Relaxed crystal structures

FeReF6 (P-1), relaxed in r2SCAN+U:
{"group": "P-1", "cell": {"a": 5.036, "b": 5.086, "c": 5.561, "alpha": 63.72, "beta": 63.24, "gamma": 60.95}, "sites": [["Fe", "1a", 0, 0, 0], ["Re", "1h", 0.5, 0.5, 0.5], ["F", "2i", 0.1192, 0.3923, 0.7466], ["F", "2i", 0.2529, 0.8723, 0.2632], ["F", "2i", 0.4009, 0.7439, 0.7397]]}

FeTcF6 (P-1), relaxed in r2SCAN+U:
{"group": "P-1", "cell": {"a": 5.028, "b": 5.076, "c": 5.522, "alpha": 63.56, "beta": 63.07, "gamma": 60.92}, "sites": [["Fe", "1a", 0, 0, 0], ["Tc", "1h", 0.5, 0.5, 0.5], ["F", "2i", 0.1212, 0.392, 0.7459], ["F", "2i", 0.2533, 0.8705, 0.2648], ["F", "2i", 0.4009, 0.7428, 0.7388]]}

Mn2FeF6 (C2/m), relaxed in r2SCAN+U:
{"group": "C2/m", "cell": {"a": 15.794, "b": 3.391, "c": 4.142, "beta": 104.68}, "sites": [["Fe", "2a", 0, 0, 0], ["Mn", "4i", 0.3279, 0, 0.3393], ["F", "4i", 0.4381, 0, 0.1484], ["F", "4i", 0.8965, 0, 0.5994], ["F", "4i", 0.7356, 0, 0.227]]}

NiFe2F6 (C2/m), relaxed in r2SCAN+U:
{"group": "C2/m", "cell": {"a": 15.519, "b": 3.188, "c": 4.195, "beta": 104.6}, "sites": [["Ni", "2a", 0, 0, 0], ["Fe", "4i", 0.328, 0, 0.3435], ["F", "4i", 0.4382, 0, 0.1451], ["F", "4i", 0.9007, 0, 0.5934], ["F", "4i", 0.7354, 0, 0.2253]]}

Ni2Fe3F12 (C2/m), relaxed in r2SCAN+U:
{"group": "C2/m", "cell": {"a": 9.148, "b": 6.587, "c": 7.374, "beta": 112.81}, "sites": [["Fe", "2a", 0, 0, 0], ["Fe", "4i", 0.3234, 0, 0.3318], ["Ni", "4i", 0.33, 0, 0.8267], ["F", "4i", 0.1098, 0, 0.3009], ["F", "4i", 0.2438, 0, 0.0386], ["F", "4i", 0.4374, 0, 0.6266], ["F", "4g", 0, 0.3054, 0], ["F", "8j", 0.32, 0.2868, 0.3173]]}

Ni2Fe3F10 (C2/m), relaxed in r2SCAN+U:
{"group": "C2/m", "cell": {"a": 24.212, "b": 3.205, "c": 4.686, "beta": 90.88}, "sites": [["Fe", "2a", 0, 0, 0], ["Fe", "4i", 0.193, 0, 0.0168], ["Ni", "4i", 0.5968, 0, 0.5088], ["F", "4i", 0.0592, 0, 0.6979], ["F", "4i", 0.5394, 0, 0.2054], ["F", "4i", 0.1343, 0, 0.3198], ["F", "4i", 0.654, 0, 0.812], ["F", "4i", 0.7368, 0, 0.2132]]}

Mn2FeF6 (Pnnm), relaxed in r2SCAN+U:
{"group": "Pnnm", "cell": {"a": 14.465, "b": 4.821, "c": 3.325}, "sites": [["Fe", "2a", 0, 0, 0], ["Mn", "4g", 0.835, 0.5019, 0.5], ["F", "4g", 0.9366, 0.195, 0.5], ["F", "4g", 0.9009, 0.7058, 0], ["F", "4g", 0.7675, 0.3135, 0]]}

Mn2FeF6 (P-1), relaxed in r2SCAN+U:
{"group": "P-1", "cell": {"a": 6.23, "b": 4.482, "c": 8.32, "alpha": 90.09, "beta": 97.58, "gamma": 90.18}, "sites": [["Mn", "1a", 0, 0, 0], ["Mn", "1d", 0.5, 0, 0], ["Mn", "2i", 0.188, -0.0158, 0.6533], ["Fe", "2i", 0.3184, 0.5016, 0.3266], ["F", "2i", 0.0437, 0.2479, 0.2239], ["F", "2i", 0.7299, 0.2533, 0.8938], ["F", "2i", 0.3936, 0.2796, 0.5538], ["F", "2i", 0.2302, 0.2138, 0.8789], ["F", "2i", 0.5312, 0.2391, 0.2278], ["F", "2i", 0.8916, 0.2377, 0.5679]]}

Cu2Fe3F10 (C2/m), relaxed in r2SCAN+U:
{"group": "C2/m", "cell": {"a": 23.694, "b": 3.307, "c": 4.624, "beta": 94.25}, "sites": [["Fe", "2a", 0, 0, 0], ["Fe", "4i", 0.1931, 0, 0.0429], ["Cu", "4i", 0.5969, 0, 0.5238], ["F", "4i", 0.0574, 0, 0.7117], ["F", "4i", 0.5405, 0, 0.2099], ["F", "4i", 0.1381, 0, 0.34], ["F", "4i", 0.6537, 0, 0.8358], ["F", "4i", 0.7419, 0, 0.2163]]}

Ni2Fe3F10 (C2/m), relaxed in r2SCAN+U:
{"group": "C2/m", "cell": {"a": 23.997, "b": 3.195, "c": 4.74, "beta": 93.09}, "sites": [["Fe", "2a", 0, 0, 0], ["Ni", "4i", 0.1971, 0, 0.0534], ["Fe", "4i", 0.6006, 0, 0.5273], ["F", "4i", 0.0594, 0, 0.7178], ["F", "4i", 0.5412, 0, 0.213], ["F", "4i", 0.1423, 0, 0.3469], ["F", "4i", 0.6576, 0, 0.8595], ["F", "4i", 0.7411, 0, 0.2173]]}

Ni2Fe3F10 (C2/m), relaxed in r2SCAN+U:
{"group": "C2/m", "cell": {"a": 4.965, "b": 15.507, "c": 4.568, "beta": 90.13}, "sites": [["Fe", "2c", 0, 0, 0.5], ["Ni", "4h", 0, 0.2002, 0.5], ["Fe", "4g", 0, 0.3929, 0], ["F", "4i", 0.3191, 0, 0.2239], ["F", "8j", 0.8261, 0.1043, 0.2688], ["F", "8j", 0.3309, 0.2054, 0.2601]]}
